Relaxed structures: CaIn2Ir4Ge4

Films of CaIn2Ir4Ge4 were cut with (001) or (100) faces. Each has the bulk's composition, and bare surfaces. Indices refer to the conventional cell of the ordered crystal (I-42m). The in-plane lattice was held at the bulk's, and all atoms relaxed.

CaIn2Ir4Ge4 (I-42m), relaxed in PBEsol:
{"group": "I-42m", "cell": {"a": 6.871, "c": 8.751}, "sites": [["Ca", "2a", 0, 0, 0], ["Ge", "8i", 0.1814, 0.1814, 0.6965], ["In", "4c", 0, 0.5, 0], ["Ir", "8i", 0.1593, 0.1593, 0.4001]]}

CaIn2Ir4Ge4 (I-42m), relaxed in r2SCAN+D3(BJ):
{"group": "I-42m", "cell": {"a": 6.871, "c": 8.726}, "sites": [["Ca", "2a", 0, 0, 0], ["Ge", "8i", 0.181, 0.181, 0.6959], ["In", "4c", 0, 0.5, 0], ["Ir", "8i", 0.16, 0.16, 0.399]]}

The (001) surface of CaIn2Ir4Ge4 (I-42m), 13.1 Å film, relaxed in r2SCAN:
33
Lattice="6.902 0 0 0 6.902 0 0 0 25.1898" pbc="T T F"
Ge 5.933 0.969 6.41
Ge 0.969 5.933 6.41
Ir 1.247 1.247 7.526
Ir 5.655 5.655 7.526
In 3.451 0 7.96
In 0 3.451 7.96
Ca 3.451 3.451 8.152
Ir 5.822 1.08 9.107
Ir 1.08 5.822 9.107
Ge 1.268 1.268 9.934
Ge 5.634 5.634 9.934
Ge 4.701 2.201 10.863
Ge 2.201 4.701 10.863
Ir 2.344 2.344 11.733
Ir 4.558 4.558 11.733
Ca 0 0 12.595
In 3.451 0 12.595
In 0 3.451 12.595
Ir 4.558 2.344 13.457
Ir 2.344 4.558 13.457
Ge 2.201 2.201 14.327
Ge 4.701 4.701 14.327
Ge 5.634 1.268 15.256
Ge 1.268 5.634 15.256
Ir 1.08 1.08 16.083
Ir 5.822 5.822 16.083
Ca 3.451 3.451 17.038
In 3.451 0 17.23
In 0 3.451 17.23
Ir 5.655 1.247 17.663
Ir 1.247 5.655 17.663
Ge 0.969 0.969 18.78
Ge 5.933 5.933 18.78

The (001) surface of CaIn2Ir4Ge4 (I-42m), 13.1 Å film, relaxed in PBEsol:
33
Lattice="6.8709 0 0 0 6.8709 0 0 0 25.1898" pbc="T T F"
Ge 5.895 0.976 6.401
Ge 0.976 5.895 6.401
Ir 1.239 1.239 7.521
Ir 5.632 5.632 7.521
In 3.435 0 8
In 0 3.435 8
Ca 3.435 3.435 8.161
Ir 5.798 1.072 9.091
Ir 1.072 5.798 9.091
Ge 1.265 1.265 9.94
Ge 5.606 5.606 9.94
Ge 4.686 2.185 10.859
Ge 2.185 4.686 10.859
Ir 2.337 2.337 11.74
Ir 4.534 4.534 11.74
Ca 0 0 12.595
In 3.435 0 12.595
In 0 3.435 12.595
Ir 4.534 2.337 13.45
Ir 2.337 4.534 13.45
Ge 2.185 2.185 14.331
Ge 4.686 4.686 14.331
Ge 5.606 1.265 15.25
Ge 1.265 5.606 15.25
Ir 1.072 1.072 16.099
Ir 5.798 5.798 16.099
Ca 3.435 3.435 17.029
In 3.435 0 17.19
In 0 3.435 17.19
Ir 5.632 1.239 17.668
Ir 1.239 5.632 17.668
Ge 0.976 0.976 18.788
Ge 5.895 5.895 18.788

The (001) surface of CaIn2Ir4Ge4 (I-42m), 13.1 Å film, relaxed in r2SCAN+D3(BJ):
33
Lattice="6.8714 0 0 0 6.8714 0 0 0 25.1898" pbc="T T F"
Ge 5.899 0.973 6.41
Ge 0.973 5.899 6.41
Ir 1.24 1.24 7.527
Ir 5.631 5.631 7.527
In 3.436 0 8
In 0 3.436 8
Ca 3.436 3.436 8.175
Ir 5.792 1.079 9.109
Ir 1.079 5.792 9.109
Ge 1.262 1.262 9.939
Ge 5.609 5.609 9.939
Ge 4.682 2.189 10.869
Ge 2.189 4.682 10.869
Ir 2.331 2.331 11.735
Ir 4.54 4.54 11.735
Ca 0 0 12.595
In 3.436 0 12.595
In 0 3.436 12.595
Ir 4.54 2.331 13.455
Ir 2.331 4.54 13.455
Ge 2.189 2.189 14.321
Ge 4.682 4.682 14.321
Ge 5.609 1.262 15.251
Ge 1.262 5.609 15.251
Ir 1.079 1.079 16.081
Ir 5.792 5.792 16.081
Ca 3.436 3.436 17.015
In 3.436 0 17.19
In 0 3.436 17.19
Ir 5.631 1.24 17.662
Ir 1.24 5.631 17.662
Ge 0.973 0.973 18.78
Ge 5.899 5.899 18.78

The (100) surface of CaIn2Ir4Ge4 (I-42m), 10.3 Å film, relaxed in r2SCAN:
33
Lattice="6.902 0 0 0 8.755 0 0 0 22.3642" pbc="T T F"
Ge 2.239 1.548 6.412
Ge 4.663 7.207 6.412
Ir 4.529 0.916 6.769
Ir 2.373 7.839 6.769
In 0 0 7.468
In 0 4.377 7.477
Ca 3.451 4.377 7.892
Ir 2.283 0.877 8.866
Ir 4.619 7.878 8.866
Ge 4.71 1.659 9.038
Ge 2.192 7.096 9.038
Ge 1.209 2.688 9.93
Ge 5.693 6.067 9.93
Ir 5.765 3.519 10.052
Ir 1.137 5.236 10.052
Ca 0 0 11.182
In 3.451 0 11.182
In 3.451 4.377 11.182
Ir 1.137 3.519 12.312
Ir 5.765 5.236 12.312
Ge 5.693 2.688 12.435
Ge 1.209 6.067 12.435
Ge 2.192 1.659 13.326
Ge 4.71 7.096 13.326
Ir 4.619 0.877 13.498
Ir 2.283 7.878 13.498
Ca 3.451 4.377 14.473
In 0 0 14.896
In 0 4.377 14.887
Ir 2.373 0.916 15.595
Ir 4.529 7.839 15.595
Ge 4.663 1.548 15.953
Ge 2.239 7.207 15.953

The (100) surface of CaIn2Ir4Ge4 (I-42m), 10.3 Å film, relaxed in PBEsol:
33
Lattice="6.8709 0 0 0 8.7511 0 0 0 22.3642" pbc="T T F"
Ge 2.204 1.554 6.42
Ge 4.667 7.197 6.42
Ir 4.494 0.921 6.789
Ir 2.377 7.83 6.789
In 0 0 7.506
In 0 4.376 7.482
Ca 3.435 4.376 7.92
Ir 2.288 0.868 8.87
Ir 4.583 7.883 8.87
Ge 4.694 1.669 9.054
Ge 2.177 7.082 9.054
Ge 1.21 2.679 9.927
Ge 5.661 6.072 9.927
Ir 5.747 3.526 10.064
Ir 1.124 5.225 10.064
Ca 0 0 11.182
In 3.435 0 11.182
In 3.435 4.376 11.182
Ir 1.124 3.526 12.301
Ir 5.747 5.225 12.301
Ge 5.661 2.679 12.437
Ge 1.21 6.072 12.437
Ge 2.177 1.669 13.31
Ge 4.694 7.082 13.31
Ir 4.583 0.868 13.495
Ir 2.288 7.883 13.495
Ca 3.435 4.376 14.444
In 0 0 14.858
In 0 4.376 14.882
Ir 2.377 0.921 15.575
Ir 4.494 7.83 15.575
Ge 4.667 1.554 15.944
Ge 2.204 7.197 15.944

The (100) surface of CaIn2Ir4Ge4 (I-42m), 10.3 Å film, relaxed in r2SCAN+D3(BJ):
33
Lattice="6.8714 0 0 0 8.7252 0 0 0 22.3642" pbc="T T F"
Ge 2.218 1.55 6.421
Ge 4.654 7.175 6.421
Ir 4.508 0.92 6.775
Ir 2.364 7.805 6.775
In 0 0 7.491
In 0 4.363 7.48
Ca 3.436 4.363 7.896
Ir 2.271 0.87 8.873
Ir 4.6 7.855 8.873
Ge 4.69 1.657 9.042
Ge 2.182 7.068 9.042
Ge 1.206 2.676 9.936
Ge 5.665 6.049 9.936
Ir 5.74 3.508 10.053
Ir 1.132 5.217 10.053
Ca 0 0 11.182
In 3.436 0 11.182
In 3.436 4.363 11.182
Ir 1.132 3.508 12.311
Ir 5.74 5.217 12.311
Ge 5.665 2.676 12.428
Ge 1.206 6.049 12.428
Ge 2.182 1.657 13.322
Ge 4.69 7.068 13.322
Ir 4.6 0.87 13.492
Ir 2.271 7.855 13.492
Ca 3.436 4.363 14.468
In 0 0 14.873
In 0 4.363 14.885
Ir 2.364 0.92 15.59
Ir 4.508 7.805 15.59
Ge 4.654 1.55 15.943
Ge 2.218 7.175 15.943
